Relaxed structures: Fm-3m KBr(110) on F-43m InP(110)

3 cells of KBr(110) on 4 of InP(110), with [1-1-2] along [1-10]; the film is strained by +3.8% and +3.8% in the plane and −2.6% along its normal. The learned potential PET-MAD placed the film on the substrate, for up to three pairs of terminations. DFT then relaxed up to 6 Å on each side of the interface, with the rest of the substrate held and the rest of the film rigid, and the same atoms of each slab alone.

The interface (24 Br, 44 In, 24 K and 44 P atoms), relaxed in r2SCAN+rVV10:
136
Lattice="8.3241 0 0 0 11.772 0 0 0 53.76" pbc="T T F"
P 2.079 4.235 7.151
P 6.241 4.235 7.151
P 2.079 10.121 7.151
P 6.241 10.121 7.151
In 4.16 5.468 7.812
In 8.322 5.468 7.812
In 4.16 11.354 7.812
In 8.322 11.354 7.812
In 2.084 2.93 9.371
In 6.246 2.93 9.371
In 2.084 8.816 9.371
In 6.246 8.816 9.371
P 0.002 1.466 9.471
P 4.164 1.466 9.471
P 0.002 7.352 9.471
P 4.164 7.352 9.471
P 2.082 4.383 11.505
P 6.244 4.383 11.505
P 2.082 10.269 11.505
P 6.244 10.269 11.505
In 0.002 5.865 11.565
In 4.164 5.865 11.565
In 0.002 11.752 11.565
In 4.164 11.752 11.565
P 0 1.472 13.611
P 4.162 1.472 13.611
In 2.081 2.943 13.611
In 6.243 2.943 13.611
P 0 7.358 13.611
P 4.162 7.358 13.611
In 2.081 8.829 13.611
In 6.243 8.829 13.611
In 0 0 15.692
In 4.162 0 15.692
P 2.081 4.415 15.692
P 6.243 4.415 15.692
In 0 5.886 15.692
In 4.162 5.886 15.692
P 2.081 10.3 15.692
P 6.243 10.3 15.692
P 0 1.472 17.773
P 4.162 1.472 17.773
In 2.081 2.943 17.773
In 6.243 2.943 17.773
P 0 7.358 17.773
P 4.162 7.358 17.773
In 2.081 8.829 17.773
In 6.243 8.829 17.773
In 0 0 19.854
In 4.162 0 19.854
P 2.081 4.415 19.854
P 6.243 4.415 19.854
In 0 5.886 19.854
In 4.162 5.886 19.854
P 2.081 10.3 19.854
P 6.243 10.3 19.854
P 0 1.472 21.935
P 4.162 1.472 21.935
In 2.081 2.943 21.935
In 6.243 2.943 21.935
P 0 7.358 21.935
P 4.162 7.358 21.935
In 2.081 8.829 21.935
In 6.243 8.829 21.935
In 8.319 0.004 24.005
P 2.076 4.388 24.027
P 6.225 4.41 24.038
In 4.142 5.879 23.98
In 8.321 5.876 24.027
P 2.08 10.307 24.022
P 6.272 10.26 24.032
In 4.198 11.745 23.994
P 4.117 7.456 26.012
P 4.224 1.428 26.104
P 8.308 1.529 26.066
In 2.14 2.885 26.107
In 6.251 3.007 26.197
P 0.018 7.278 26.179
In 6.288 8.802 26.151
In 1.981 8.883 26.152
In 4.191 5.572 27.625
In 4.1 11.295 27.778
In 8.161 11.606 27.915
In 0.185 5.525 28.066
P 2.264 4.126 28.306
P 6.212 10.082 28.335
P 1.922 10.197 28.345
P 6.262 4.378 28.378
Br 7.441 1.331 30.377
Br 0.807 6.31 30.701
K 4.394 3.344 30.776
K 6.516 7.928 30.854
K 1.515 11.301 31.274
Br 4.063 9.65 31.369
K 0.004 3.763 32.809
Br 5.45 5.542 32.984
Br 2.788 1.804 33.106
K 2.657 7.557 33.154
Br 8.206 9.531 33.249
K 5.643 11.573 33.151
Br 6.893 1.716 35.368
K 4.118 3.678 35.368
Br 1.343 5.64 35.368
K 6.893 7.602 35.368
Br 4.118 9.564 35.368
K 1.343 11.526 35.368
Br 2.731 1.716 37.623
K 8.28 3.678 37.623
Br 5.506 5.64 37.623
K 2.731 7.602 37.623
Br 8.28 9.564 37.623
K 5.506 11.526 37.623
Br 6.893 1.716 39.877
K 4.118 3.678 39.877
Br 1.343 5.64 39.877
K 6.893 7.602 39.877
Br 4.118 9.564 39.877
K 1.343 11.526 39.877
Br 2.731 1.716 42.132
K 8.28 3.678 42.132
Br 5.506 5.64 42.132
K 2.731 7.602 42.132
Br 8.28 9.564 42.132
K 5.506 11.526 42.132
Br 6.898 1.713 44.413
K 4.128 3.677 44.446
Br 1.348 5.637 44.413
K 6.903 7.601 44.446
Br 4.123 9.561 44.413
K 1.354 11.525 44.446
K 8.289 3.67 46.53
K 2.74 7.594 46.53
K 5.515 11.518 46.53
Br 2.746 1.714 46.595
Br 5.52 5.638 46.595
Br 8.295 9.562 46.595

The strained slab of Fm-3m KBr(110) alone (24 Br and 24 K atoms), relaxed in r2SCAN+rVV10:
48
Lattice="8.3241 0 0 0 11.772 0 0 0 28.8" pbc="T T F"
Br 6.907 1.714 6.55
Br 1.353 5.638 6.548
K 4.134 3.671 6.62
K 6.892 7.606 6.623
Br 4.124 9.573 6.551
K 1.333 11.535 6.625
Br 2.731 1.722 8.749
K 8.287 3.683 8.706
Br 5.51 5.638 8.747
K 2.734 7.605 8.692
Br 8.28 9.565 8.75
K 5.505 11.53 8.698
Br 6.888 1.722 11.026
K 4.113 3.684 11.026
Br 1.338 5.646 11.026
K 6.888 7.608 11.026
Br 4.113 9.57 11.026
K 1.338 11.532 11.026
Br 2.726 1.722 13.28
K 8.275 3.684 13.28
Br 5.5 5.646 13.28
K 2.726 7.608 13.28
Br 8.275 9.57 13.28
K 5.5 11.532 13.28
Br 6.888 1.722 15.535
K 4.113 3.684 15.535
Br 1.338 5.646 15.535
K 6.888 7.608 15.535
Br 4.113 9.57 15.535
K 1.338 11.532 15.535
Br 2.726 1.722 17.789
K 8.275 3.684 17.789
Br 5.5 5.646 17.789
K 2.726 7.608 17.789
Br 8.275 9.57 17.789
K 5.5 11.532 17.789
Br 6.893 1.719 20.071
K 4.123 3.684 20.104
Br 1.343 5.643 20.071
K 6.898 7.608 20.104
Br 4.118 9.567 20.071
K 1.349 11.532 20.104
K 8.284 3.676 22.188
K 2.735 7.6 22.188
K 5.51 11.524 22.188
Br 2.74 1.721 22.252
Br 5.515 5.645 22.252
Br 8.29 9.569 22.252
